Relaxed structures from a DFT study of an adlayer of acac on Si-terminated IrSi(011) (axes b < a < c)

They can include metastable forms and reference structures, such as a clean host or a free molecule. Learned potentials proposed many of the starting structures, and made any amorphous part.

A slab (C25H35Ir48O10Si48), relaxed in rev-vdW-DF2 with the first 48 atoms held:
166
Lattice="13.176 0 0 -5.5698 11.9409 0 0 0 27.5" pbc="T T F"
Si 6.923 2.416 6
Si -0.296 2.818 6
Si 2.237 5.401 6
Si 8.194 5.803 6
Si -2.449 8.386 6
Si 3.507 8.788 6
Si 6.04 11.371 6
Si -1.179 11.774 6
Ir 0.398 0.6 6.788
Ir 4.62 2.107 6.788
Ir 8.888 3.585 6.788
Ir -0.066 5.092 6.788
Ir 4.201 6.571 6.788
Ir 8.423 8.078 6.788
Ir -0.485 9.556 6.788
Ir 3.737 11.063 6.788
Ir 6.696 0.194 7.05
Ir 10.963 1.672 7.05
Ir 2.009 3.179 7.05
Ir 6.277 4.657 7.05
Ir -2.677 6.164 7.05
Ir 1.59 7.643 7.05
Ir 5.812 9.15 7.05
Ir -3.096 10.628 7.05
Si 2.703 0.961 7.837
Si 8.66 1.364 7.837
Si 11.193 3.947 7.837
Si 3.973 4.349 7.837
Si 6.506 6.932 7.837
Si -0.713 7.334 7.837
Si 1.82 9.917 7.837
Si 7.777 10.319 7.837
Si 12.434 0.724 8.916
Si 5.215 1.126 8.916
Si 7.747 3.709 8.916
Si 0.528 4.111 8.916
Si 3.061 6.694 8.916
Si 9.018 7.096 8.916
Si -1.625 9.68 8.916
Si 4.331 10.082 8.916
Ir 10.131 0.415 9.704
Ir 1.222 1.894 9.704
Ir 5.444 3.401 9.704
Ir 9.712 4.879 9.704
Ir 0.758 6.386 9.704
Ir 5.025 7.864 9.704
Ir -3.929 9.371 9.704
Ir 0.339 10.849 9.704
Ir 7.511 1.506 9.883
Ir 2.823 4.478 9.933
Ir 2.435 8.937 9.876
Ir 6.629 10.453 9.888
Ir -2.275 11.909 9.937
Ir -1.361 3.009 9.968
Ir 7.105 5.923 9.986
Ir -1.828 7.515 9.965
Si 3.504 2.277 10.667
Si 9.514 2.626 10.718
Si -1.202 5.287 10.727
Si 4.842 5.606 10.7
Si 7.29 8.251 10.706
Si 0.171 8.634 10.687
Si 2.627 11.226 10.698
Si -4.567 11.587 10.697
Si 1.358 5.439 11.841
Si 0.048 2.013 11.855
Si 6.089 2.517 11.88
Si 8.592 5.023 11.925
Si 3.875 8.05 11.868
Si -3.344 8.365 11.87
Si -0.794 10.994 11.858
Si 5.169 11.405 11.918
Ir 6.793 0.234 12.454
Ir -2.547 6.131 12.541
Ir 1.544 7.785 12.466
Ir 5.917 9.201 12.515
Ir 10.912 1.747 12.56
Ir 2.047 3.267 12.625
Ir 4.12 1.293 12.659
Ir 8.348 2.749 12.729
Ir 3.657 5.775 12.663
Ir 7.914 7.235 12.713
Ir 3.215 10.205 12.72
Ir -3.042 10.69 12.673
Ir 7.473 11.713 12.726
Ir -0.596 4.114 12.83
Ir -1.139 8.663 12.765
Ir 6.372 4.763 12.98
Si 1.793 0.998 13.419
Si 5.56 7.041 13.448
Si 4.298 3.546 13.463
Si -0.275 6.496 13.479
Si 8.152 9.49 13.488
Si 0.905 9.953 13.484
Si 9.025 0.51 13.556
Si 10.242 3.945 13.643
C 1.69 3.756 14.692
C -2.39 10.464 14.71
C 0.259 4.436 14.772
C -1.188 9.423 14.757
O 0.37 5.854 14.929
H 6.313 1.607 15.037
C 6.013 3.743 15.039
O 0.067 10.089 14.976
H 2.352 4.558 15.065
C 6.591 5.054 15.113
H -1.927 11.395 15.083
O 1.742 1.382 15.185
O 4.616 3.626 15.163
O 8.577 9.604 15.237
O 9.132 0.359 15.253
H 7.798 2.562 15.323
O 9.721 4.357 15.268
O 5.355 7.088 15.261
H 6.01 11.607 15.26
H 7.662 5.112 15.354
C 6.718 2.514 15.51
C 1.881 2.606 15.579
C -3.507 10.152 15.619
H -2.315 7.815 15.707
C -1.373 8.373 15.84
H -0.682 2.862 15.931
C 5.838 6.083 15.856
H -0.537 7.664 15.852
C 4.024 11.215 15.934
C -0.484 3.941 15.988
H 2.407 7.561 15.997
H 10.51 2.062 16.062
H -1.409 4.505 16.097
H 2.081 10.432 16.097
C 5.502 11.184 16.144
H 5.856 10.166 16.347
O 8.732 6.85 16.362
C 3.128 10.289 16.37
C 9.673 3.988 16.539
H 6.553 2.439 16.604
H -1.38 8.87 16.829
C 10.062 2.586 16.911
H 0.115 4.161 16.89
C 2.315 2.752 16.999
C 2.421 7.974 17.023
H 5.768 11.806 17.017
H 3.334 2.34 17.089
C 3.459 9.074 17.113
C -3.471 10.531 17.06
H 9.172 2.015 17.216
H 1.41 8.37 17.203
H -4.17 11.374 17.197
H 2.33 3.8 17.318
C 5.575 5.906 17.3
H 4.686 5.248 17.366
C 8.918 6.248 17.431
H -2.471 10.843 17.383
C 9.285 4.853 17.54
H 1.656 2.166 17.659
H 2.644 7.173 17.739
H -3.843 9.696 17.671
H 10.762 2.595 17.759
H 6.403 5.376 17.788
H 5.335 6.869 17.776
O 4.503 8.914 17.758
H 9.321 4.434 18.547
H 8.024 7.806 18.623
C 8.768 7.007 18.745
H -3.439 7.469 18.998
H 8.485 6.357 19.585

A slab (C40H56Ir48O16Si48), relaxed in rev-vdW-DF2 with the first 48 atoms held:
208
Lattice="13.176 0 0 -5.5698 11.9409 0 0 0 27.5" pbc="T T F"
Si 6.923 2.416 6
Si -0.296 2.818 6
Si 2.237 5.401 6
Si 8.194 5.803 6
Si -2.449 8.386 6
Si 3.507 8.788 6
Si 6.04 11.371 6
Si -1.179 11.774 6
Ir 0.398 0.6 6.788
Ir 4.62 2.107 6.788
Ir 8.888 3.585 6.788
Ir -0.066 5.092 6.788
Ir 4.201 6.571 6.788
Ir 8.423 8.078 6.788
Ir -0.485 9.556 6.788
Ir 3.737 11.063 6.788
Ir 6.696 0.194 7.05
Ir 10.963 1.672 7.05
Ir 2.009 3.179 7.05
Ir 6.277 4.657 7.05
Ir -2.677 6.164 7.05
Ir 1.59 7.643 7.05
Ir 5.812 9.15 7.05
Ir -3.096 10.628 7.05
Si 2.703 0.961 7.837
Si 8.66 1.364 7.837
Si 11.193 3.947 7.837
Si 3.973 4.349 7.837
Si 6.506 6.932 7.837
Si -0.713 7.334 7.837
Si 1.82 9.917 7.837
Si 7.777 10.319 7.837
Si 12.434 0.724 8.916
Si 5.215 1.126 8.916
Si 7.747 3.709 8.916
Si 0.528 4.111 8.916
Si 3.061 6.694 8.916
Si 9.018 7.096 8.916
Si -1.625 9.68 8.916
Si 4.331 10.082 8.916
Ir 10.131 0.415 9.704
Ir 1.222 1.894 9.704
Ir 5.444 3.401 9.704
Ir 9.712 4.879 9.704
Ir 0.758 6.386 9.704
Ir 5.025 7.864 9.704
Ir -3.929 9.371 9.704
Ir 0.339 10.849 9.704
Ir 7.521 1.517 9.885
Ir -1.376 2.962 9.901
Ir 2.825 4.492 9.872
Ir 7.109 5.948 9.904
Ir -1.86 7.476 9.875
Ir 2.416 8.918 9.894
Ir 6.628 10.461 9.875
Ir -2.262 11.915 9.883
Si 3.5 2.28 10.674
Si -1.168 5.259 10.703
Si 7.311 8.243 10.698
Si 2.624 11.228 10.668
Si 9.519 2.636 10.756
Si 4.777 5.637 10.794
Si 0.114 8.61 10.79
Si -4.594 11.624 10.758
Si 0.103 2.065 11.908
Si 6.112 2.51 11.906
Si 8.627 5.078 11.896
Si 1.452 5.508 11.941
Si 3.934 8.012 11.897
Si -3.24 8.493 11.914
Si -0.749 11.005 11.89
Si 5.222 11.475 11.908
Ir 6.866 0.256 12.455
Ir 2.161 3.245 12.461
Ir -2.505 6.255 12.465
Ir 5.98 9.216 12.469
Ir -3.097 10.827 12.494
Ir 10.947 1.861 12.586
Ir 6.288 4.841 12.551
Ir 1.599 7.822 12.593
Ir 3.305 10.247 12.648
Ir 4.174 1.293 12.66
Ir -0.5 4.318 12.721
Ir 8 7.297 12.716
Ir 8.368 2.851 12.78
Ir 7.463 11.787 12.841
Ir 3.722 5.834 12.904
Ir -0.994 8.828 12.867
Si 9.052 0.575 13.609
Si 1.893 1.02 13.567
Si 4.403 3.539 13.572
Si 10.379 4.051 13.6
Si 5.739 7.032 13.623
Si 8.227 9.564 13.601
Si 1.049 10.007 13.611
Si -0.281 6.58 13.659
H 5.379 0.531 14.803
H 0.364 3.246 14.818
H 8.375 5.977 14.754
H 3.347 8.017 14.755
H 7.787 4.332 14.948
H -0.681 1.835 15.036
O -1.604 8.884 15.039
H 4.284 9.51 14.982
H -1.41 11.196 15.027
O 6.671 11.573 15.028
O 9.086 0.079 15.231
O 3.369 5.667 15.229
O 1.894 1.07 15.29
O 10.428 4.348 15.309
O 5.778 7.178 15.342
O 1.036 10.106 15.322
O 6.463 2.57 15.41
C 4.29 3.491 15.506
C 8.193 5.191 15.512
C 3.86 8.632 15.513
C 8.286 9.916 15.535
C -0.01 2.526 15.574
H -1.623 6.099 15.59
C -0.716 6.75 15.569
H -3.941 10.507 15.595
C -0.659 11.808 15.555
H 3.519 2.724 15.75
H 8.718 2.453 15.83
O 9.149 7.768 15.813
O 0.937 5.145 15.896
C -1.273 8.082 15.932
C 7.239 10.909 15.919
C 3.701 4.777 16.022
C 1.119 1.766 16.145
C 5.56 2.936 16.147
C 9.472 4.817 16.136
H 7.456 5.555 16.234
C 4.93 7.834 16.154
H 3.099 8.955 16.229
C 0.36 10.914 16.155
H 4.385 0.45 16.315
H -0.574 3.068 16.337
C 8.615 8.706 16.386
C 9.222 0.527 16.494
C 0.238 5.975 16.459
C 9.261 1.991 16.659
H 10.305 2.343 16.651
H 3.797 10.492 17.144
C -1.549 8.473 17.348
C 6.878 11.197 17.339
H 11.962 0.235 17.391
H -2.017 9.463 17.382
C 1.365 1.758 17.497
C 3.428 4.95 17.481
C 9.646 4.957 17.493
C 5.019 7.801 17.525
C 0.545 10.903 17.513
C 3.787 11.528 17.472
H 8.803 2.32 17.594
C 5.687 2.754 17.638
H 2.971 5.926 17.663
H 6.17 10.44 17.712
H 6.384 1.926 17.824
H 2.749 4.141 17.797
H -2.201 7.714 17.805
O -2.837 11.766 17.792
H -0.614 8.497 17.916
C 8.437 8.684 17.881
O 1.829 8.936 17.912
O -1.55 3.732 18.04
H 8.792 5.425 17.989
O 6.497 5.992 18.037
C 0.312 6.138 17.953
H 4.315 8.46 18.038
H 7.765 11.174 17.981
H 0.736 2.438 18.078
H 4.722 2.558 18.126
H 6.115 3.678 18.067
H 4.355 4.864 18.058
H -0.061 11.631 18.056
C 2.212 0.858 18.25
H 0.977 6.99 18.182
H 7.389 8.84 18.16
H 8.767 7.711 18.262
H -4.149 9.495 18.337
C 1.274 9.965 18.335
C 10.68 4.466 18.372
H 0.724 5.219 18.383
H -0.663 6.337 18.405
C 5.801 6.96 18.399
C 4.098 11.678 18.883
H 10.374 1.755 19.239
H 8.626 1.559 19.487
O 4.467 10.674 19.518
C 9.602 1.064 19.614
C 2.364 1.18 19.728
C 10.509 4.846 19.837
C 1.228 10.223 19.831
H 2.544 2.253 19.899
C 5.656 7.266 19.879
H 10.354 5.93 19.956
H 5.562 8.345 20.071
H 1.251 11.296 20.069
H 3.178 0.584 20.159
H 9.611 4.353 20.246
H 4.724 6.799 20.242
H 0.279 9.82 20.228
H 1.427 0.927 20.253
H 2.065 9.712 20.32
H -1.789 4.526 20.411
H 6.497 6.832 20.434
H 9.778 0.873 20.68

A slab (C40H56Ir48O16Si48), relaxed in rev-vdW-DF2 with the first 48 atoms held:
208
Lattice="13.176 0 0 -5.5698 11.9409 0 0 0 27.5" pbc="T T F"
Si 6.923 2.416 6
Si -0.296 2.818 6
Si 2.237 5.401 6
Si 8.194 5.803 6
Si -2.449 8.386 6
Si 3.507 8.788 6
Si 6.04 11.371 6
Si -1.179 11.774 6
Ir 0.398 0.6 6.788
Ir 4.62 2.107 6.788
Ir 8.888 3.585 6.788
Ir -0.066 5.092 6.788
Ir 4.201 6.571 6.788
Ir 8.423 8.078 6.788
Ir -0.485 9.556 6.788
Ir 3.737 11.063 6.788
Ir 6.696 0.194 7.05
Ir 10.963 1.672 7.05
Ir 2.009 3.179 7.05
Ir 6.277 4.657 7.05
Ir -2.677 6.164 7.05
Ir 1.59 7.643 7.05
Ir 5.812 9.15 7.05
Ir -3.096 10.628 7.05
Si 2.703 0.961 7.837
Si 8.66 1.364 7.837
Si 11.193 3.947 7.837
Si 3.973 4.349 7.837
Si 6.506 6.932 7.837
Si -0.713 7.334 7.837
Si 1.82 9.917 7.837
Si 7.777 10.319 7.837
Si 12.434 0.724 8.916
Si 5.215 1.126 8.916
Si 7.747 3.709 8.916
Si 0.528 4.111 8.916
Si 3.061 6.694 8.916
Si 9.018 7.096 8.916
Si -1.625 9.68 8.916
Si 4.331 10.082 8.916
Ir 10.131 0.415 9.704
Ir 1.222 1.894 9.704
Ir 5.444 3.401 9.704
Ir 9.712 4.879 9.704
Ir 0.758 6.386 9.704
Ir 5.025 7.864 9.704
Ir -3.929 9.371 9.704
Ir 0.339 10.849 9.704
Ir 7.521 1.518 9.885
Ir -1.376 2.963 9.902
Ir 2.826 4.492 9.872
Ir 7.109 5.949 9.904
Ir -1.86 7.477 9.875
Ir 2.416 8.919 9.895
Ir 6.628 10.461 9.875
Ir -2.262 11.915 9.884
Si 3.5 2.28 10.676
Si -1.168 5.26 10.704
Si 7.311 8.244 10.699
Si 2.624 11.229 10.669
Si 9.519 2.637 10.757
Si 4.777 5.638 10.796
Si 0.114 8.611 10.791
Si -4.593 11.624 10.76
Si 0.104 2.069 11.907
Si 6.113 2.514 11.907
Si 8.628 5.083 11.896
Si 1.453 5.512 11.941
Si 3.935 8.017 11.897
Si -3.24 8.498 11.914
Si -0.748 11.009 11.89
Si 5.223 11.479 11.908
Ir 6.867 0.261 12.455
Ir 2.163 3.249 12.461
Ir -2.504 6.26 12.466
Ir 5.981 9.221 12.47
Ir -3.096 10.832 12.498
Ir 10.948 1.866 12.587
Ir 6.29 4.846 12.553
Ir 1.601 7.827 12.596
Ir 3.307 10.251 12.65
Ir 4.175 1.298 12.663
Ir -0.499 4.322 12.723
Ir 8.002 7.302 12.719
Ir 8.369 2.856 12.781
Ir 7.464 11.791 12.842
Ir 3.722 5.839 12.906
Ir -0.993 8.832 12.867
Si 9.053 0.58 13.61
Si 1.893 1.027 13.568
Si 4.404 3.544 13.573
Si 10.379 4.057 13.6
Si 5.739 7.038 13.623
Si 8.229 9.569 13.604
Si 1.049 10.013 13.611
Si -0.28 6.585 13.661
H 5.37 0.542 14.8
H 0.353 3.26 14.804
H 8.374 5.99 14.755
H 3.348 8.03 14.76
H 7.786 4.345 14.948
H -0.684 1.843 15.027
O -1.604 8.89 15.038
H 4.29 9.522 14.976
H -1.411 11.199 15.024
O 6.674 11.581 15.03
O 9.09 0.089 15.233
O 3.369 5.678 15.226
O 1.891 1.087 15.291
O 10.428 4.36 15.308
O 5.779 7.188 15.342
O 1.035 10.117 15.322
O 6.463 2.575 15.411
C 4.292 3.503 15.507
C 8.193 5.203 15.512
C 3.865 8.648 15.513
C 8.292 9.928 15.538
C -0.017 2.54 15.562
H -1.617 6.107 15.597
C -0.71 6.759 15.573
H -3.934 10.517 15.591
C -0.665 11.815 15.552
H 8.726 2.465 15.82
H 3.521 2.738 15.755
O 9.15 7.779 15.826
O 0.94 5.151 15.903
C -1.268 8.092 15.933
C 7.247 10.924 15.921
C 3.705 4.791 16.02
C 1.116 1.791 16.139
C 5.562 2.948 16.148
C 9.473 4.831 16.135
H 7.457 5.567 16.235
C 4.936 7.851 16.154
H 3.108 8.978 16.23
C 0.361 10.929 16.153
H 4.375 0.455 16.312
H -0.586 3.083 16.322
C 8.621 8.722 16.395
C 9.23 0.541 16.494
C 0.246 5.987 16.464
C 9.263 2.006 16.655
H 10.305 2.362 16.659
H 3.819 10.509 17.15
C -1.537 8.49 17.348
C 6.899 11.223 17.342
H 11.981 0.262 17.39
H -2.006 9.48 17.378
C 1.364 1.803 17.491
C 3.441 4.973 17.48
C 9.65 4.976 17.491
C 5.03 7.825 17.525
C 0.552 10.928 17.511
C 3.806 11.546 17.474
H 8.793 2.335 17.585
C 5.693 2.774 17.64
H 2.983 5.949 17.658
H 6.196 10.468 17.728
H 6.389 1.946 17.829
H 2.766 4.164 17.805
H -2.184 7.734 17.814
O -2.823 11.826 17.814
H -0.598 8.521 17.91
C 8.452 8.711 17.892
O 1.84 8.966 17.917
O -1.54 3.759 18.033
H 8.797 5.445 17.988
O 6.51 6.018 18.041
C 0.328 6.161 17.956
H 4.328 8.487 18.037
H 7.792 11.208 17.976
H 0.732 2.489 18.062
H 4.73 2.582 18.132
H 6.124 3.699 18.063
H 4.372 4.893 18.051
H -0.054 11.658 18.051
H 0.991 7.016 18.176
H 7.407 8.871 18.176
C 2.216 0.919 18.257
H 8.783 7.74 18.277
H -4.13 9.525 18.338
C 1.286 9.997 18.336
C 10.689 4.491 18.367
H 0.744 5.246 18.39
H -0.645 6.361 18.413
C 5.813 6.986 18.4
C 4.121 11.704 18.883
H 10.396 1.784 19.22
H 8.651 1.586 19.485
O 4.491 10.703 19.523
C 9.629 1.094 19.607
C 2.359 1.263 19.732
C 10.523 4.873 19.832
C 1.249 10.267 19.83
H 2.558 2.336 19.884
H 10.351 5.956 19.949
C 5.667 7.295 19.879
H 5.566 8.374 20.07
H 1.278 11.342 20.059
H 3.158 0.661 20.18
H 9.636 4.368 20.249
H 4.738 6.822 20.245
H 0.3 9.872 20.234
H 1.413 1.039 20.252
H 2.086 9.757 20.319
H -1.767 4.569 20.401
H 6.511 6.868 20.436
H 9.815 0.91 20.672

A slab (C45H63Ir48O18Si48), relaxed in rev-vdW-DF2 with the first 48 atoms held:
222
Lattice="13.176 0 0 -5.5698 11.9409 0 0 0 27.5" pbc="T T F"
Si 6.923 2.416 6
Si -0.296 2.818 6
Si 2.237 5.401 6
Si 8.194 5.803 6
Si -2.449 8.386 6
Si 3.507 8.788 6
Si 6.04 11.371 6
Si -1.179 11.774 6
Ir 0.398 0.6 6.788
Ir 4.62 2.107 6.788
Ir 8.888 3.585 6.788
Ir -0.066 5.092 6.788
Ir 4.201 6.571 6.788
Ir 8.423 8.078 6.788
Ir -0.485 9.556 6.788
Ir 3.737 11.063 6.788
Ir 6.696 0.194 7.05
Ir 10.963 1.672 7.05
Ir 2.009 3.179 7.05
Ir 6.277 4.657 7.05
Ir -2.677 6.164 7.05
Ir 1.59 7.643 7.05
Ir 5.812 9.15 7.05
Ir -3.096 10.628 7.05
Si 2.703 0.961 7.837
Si 8.66 1.364 7.837
Si 11.193 3.947 7.837
Si 3.973 4.349 7.837
Si 6.506 6.932 7.837
Si -0.713 7.334 7.837
Si 1.82 9.917 7.837
Si 7.777 10.319 7.837
Si 12.434 0.724 8.916
Si 5.215 1.126 8.916
Si 7.747 3.709 8.916
Si 0.528 4.111 8.916
Si 3.061 6.694 8.916
Si 9.018 7.096 8.916
Si -1.625 9.68 8.916
Si 4.331 10.082 8.916
Ir 10.131 0.415 9.704
Ir 1.222 1.894 9.704
Ir 5.444 3.401 9.704
Ir 9.712 4.879 9.704
Ir 0.758 6.386 9.704
Ir 5.025 7.864 9.704
Ir -3.929 9.371 9.704
Ir 0.339 10.849 9.704
Ir 7.52 1.498 9.913
Ir 2.824 4.494 9.88
Ir 7.097 5.938 9.889
Ir -1.838 7.468 9.928
Ir 2.411 8.911 9.936
Ir 6.661 10.474 9.921
Ir -2.285 11.903 9.91
Ir 11.761 2.945 9.953
Si 3.548 2.274 10.587
Si 7.336 8.218 10.701
Si 2.614 11.226 10.708
Si -1.121 5.221 10.755
Si 4.786 5.647 10.766
Si -4.602 11.613 10.777
Si 9.437 2.667 10.853
Si 0.111 8.61 10.862
Si 0.003 2.111 11.75
Si 8.601 5.026 11.833
Si -0.864 10.952 11.772
Si 6.212 2.485 11.867
Si 1.439 5.551 11.866
Si 3.871 8.023 11.866
Si -3.225 8.374 11.891
Si 5.185 11.342 11.855
Ir 2.232 3.258 12.33
Ir 6.77 0.187 12.524
Ir 6.282 4.83 12.528
Ir -2.436 6.154 12.522
Ir 6.022 9.187 12.467
Ir -3.225 10.725 12.518
Ir 4.224 1.306 12.574
Ir 1.528 7.759 12.633
Ir 10.775 1.567 12.666
Ir 8.001 7.218 12.732
Ir 3.278 10.278 12.699
Ir 3.704 5.821 12.854
Ir 8.39 2.9 12.999
Ir -0.26 4.299 12.962
Ir -0.994 8.868 12.975
Ir 13.042 0.111 13.072
Si 2.025 0.987 13.31
Si 4.519 3.536 13.559
Si 5.668 7.015 13.581
Si 8.195 9.465 13.657
Si 8.848 0.503 13.787
Si -0.321 6.622 13.796
Si 9.931 4.505 14.011
Si 0.29 10.563 14.075
O 1.841 2.424 14.321
O 11.377 3.609 14.289
C -0.362 1.725 14.533
C 0.524 2.931 14.509
C 11.409 2.188 14.568
H 3.057 7.871 14.637
H 4.06 9.373 14.589
O -1.104 11.341 14.854
O 7.632 2.821 15.1
O 3.202 5.654 15.118
H 7.795 6.282 15.092
O 6.442 11.267 15.172
H 3.104 3.037 15.288
O 5.531 7.232 15.31
C 3.587 8.611 15.261
O -1.661 8.759 15.255
H -0.099 1.144 15.428
H 6.884 8.738 15.428
C 4.098 3.525 15.482
H 7.009 4.772 15.531
C 7.748 9.415 15.609
O 1.017 10.124 15.619
H 7.455 0.045 15.679
C 8.368 0.664 15.742
H 1.231 4.513 15.748
O 9.773 4.753 15.705
C -0.684 6.615 15.733
O 5.383 1.619 15.79
C 0.556 3.655 15.837
H -3.525 11.179 15.789
C 10.869 2.001 15.949
C 7.568 5.623 15.948
H -1.413 5.812 15.949
O 9.31 7.733 15.942
H 2.862 9.107 15.887
H 2.581 0.912 15.952
C 7.83 2.018 16.028
C 3.624 4.833 15.958
C 4.65 7.944 16.026
C 7.091 10.665 16.046
H 9.897 2.463 16.097
H -0.434 4.012 16.128
C -1.381 7.899 16.097
C -1.474 11.362 16.087
H 10.882 0.938 16.162
C 4.713 2.478 16.357
C -2.845 11.84 16.357
C 8.831 5.176 16.544
O 1.471 7.222 16.475
C 8.596 8.562 16.497
O 4.211 10.876 16.46
H 0.916 2.977 16.638
H 11.538 2.506 16.66
H 6.95 6.141 16.679
C 0.478 6.552 16.716
C 3.642 11.903 16.793
C 0.559 10.313 16.86
C -0.639 10.922 17.126
H 12.389 0.336 17.433
C 7.484 2.464 17.417
H 6.879 3.373 17.375
C 3.546 5.162 17.407
C 4.713 8.13 17.394
C 7.15 11.233 17.434
H -3.081 11.85 17.43
H 3.073 6.137 17.535
C -1.667 8.117 17.556
H 4.007 8.89 17.719
H -2.223 9.037 17.737
C 4.396 2.334 17.825
H 4.565 5.191 17.825
H 2.986 4.384 17.944
C 8.994 5.173 17.911
H -2.224 7.25 17.938
H 1.592 8.726 17.862
H -5.024 11.189 17.878
H 6.95 1.675 17.957
H 3.304 2.287 17.997
H 8.397 2.709 17.97
H 0.897 4.868 18
C 0.347 5.817 18.033
C 8.474 8.619 17.993
C 1.404 9.803 17.98
H 2.391 10.279 17.979
H -0.727 8.175 18.125
H 6.473 10.655 18.082
H -1.013 10.995 18.147
C 9.38 0.406 18.243
H 4.829 1.394 18.184
O 11.04 4.002 18.245
H 9.89 1.378 18.322
H -0.684 5.556 18.282
H 7.443 8.821 18.296
H 4.791 3.162 18.425
H 8.8 7.663 18.416
H -4.076 9.428 18.416
H 8.139 5.568 18.46
O 6.09 6.482 18.473
C 5.42 7.53 18.497
O 1.431 1.726 18.563
C 10.059 4.619 18.702
H 4.433 11.591 18.737
H 8.425 0.485 18.778
H 0.806 6.427 18.826
H 0.913 10.004 18.941
O -2.987 10.993 19.283
H -0.448 3.175 19.702
H 5.161 9.318 19.749
C 1.072 1.645 19.771
C 5.21 8.222 19.838
C 9.944 4.822 20.205
H 4.251 7.885 20.267
C 0.372 2.861 20.366
H 1.092 3.695 20.412
C -3.582 11.285 20.364
H 8.899 4.847 20.546
H 10.394 5.796 20.468
H 6.011 7.936 20.531
C 1.27 0.531 20.634
H 10.504 4.041 20.735
H -3.978 9.306 21.111
H -0.015 2.684 21.379
C -3.512 10.238 21.471
H 0.856 0.624 21.639
H -2.457 10.006 21.684
H -4.009 10.548 22.4
